Relaxed point defects in Ca9Ge2S8 (P2)

Each is one defect in a periodic cell, named by the atoms that it adds and removes. Nearby atoms may have rearranged, and its site needn't be the most stable one. Unless it was free, the lattice is the bulk crystal's, which may come from another functional.

One S vacancy (Ca36Ge8S31), relaxed in r2SCAN:
75
Lattice="0 -11.4136 0 -12.76 -22.8272 -0.0111 0.0112 -22.8272 -12.7748" pbc="T T T"
Ge -11.584 -48.63 -12.397
Ge -11.525 -42.928 -12.274
Ca -10.64 -45.852 -12.072
S -4.515 -39.954 -12.131
S -4.489 -34.242 -12.128
Ca -10.661 -51.541 -12.04
Ca -4.501 -37.103 -12.021
Ca -4.532 -31.396 -12.014
Ge -0.463 -27.468 -11.474
Ge -0.408 -21.747 -11.354
S -7.172 -42.789 -10.877
S -7.133 -37.081 -10.89
Ca -7.046 -39.936 -10.823
Ca -7.037 -34.226 -10.826
Ca -3.224 -34.126 -9.584
S -3.354 -31.273 -9.559
Ca -3.226 -28.426 -9.599
S -3.333 -25.568 -9.555
Ca -9.71 -42.812 -9.455
S -9.578 -39.937 -9.526
S -9.577 -34.242 -9.543
Ca -9.625 -37.089 -9.447
Ca -12.099 -45.603 -8.26
Ca -12.105 -39.752 -8.276
S -5.784 -34.177 -8.304
Ca -5.804 -31.327 -8.293
S -5.784 -28.47 -8.308
Ca -5.783 -25.619 -8.289
S -12.044 -36.973 -8.184
Ca -1.888 -19.879 -7.174
Ca -1.892 -25.58 -7.136
S -1.905 -22.722 -7.103
S -1.902 -17.029 -7.12
S -8.302 -37.041 -6.995
Ca -8.311 -34.184 -6.97
S -8.327 -31.33 -7.008
Ca -8.304 -28.483 -6.968
Ca -4.467 -28.485 -5.806
S -4.459 -25.631 -5.764
Ca -4.463 -22.778 -5.797
S -4.455 -19.926 -5.78
S -10.863 -39.859 -5.678
S -10.858 -34.143 -5.664
Ca -10.88 -36.996 -5.616
Ca -10.87 -31.295 -5.615
S -0.71 -19.849 -4.637
S -0.716 -14.149 -4.589
Ca -6.983 -31.33 -4.481
S -6.987 -28.474 -4.462
Ca -6.978 -25.62 -4.476
S -6.983 -22.763 -4.462
Ca -0.67 -17.001 -4.527
Ca -0.661 -11.298 -4.515
Ca -3.116 -19.976 -3.335
Ca -3.111 -14.264 -3.307
Ca -9.538 -34.139 -3.178
S -9.434 -31.282 -3.217
Ca -9.546 -28.427 -3.18
S -9.428 -25.577 -3.21
S -3.181 -22.816 -3.212
S -3.199 -17.124 -3.236
Ca -5.719 -22.813 -1.94
S -5.626 -19.96 -1.881
Ca -5.739 -17.111 -1.943
S -5.625 -14.257 -1.88
Ge -12.301 -33.145 -1.275
Ge -12.34 -27.498 -1.311
Ca -8.25 -25.696 -0.75
Ca -8.275 -19.993 -0.743
Ca -2.08 -11.572 -0.679
Ca -2.14 -5.895 -0.713
S -8.255 -22.842 -0.641
S -8.278 -17.132 -0.634
Ge -1.209 -2.973 -0.429
Ge -1.16 -8.658 -0.299
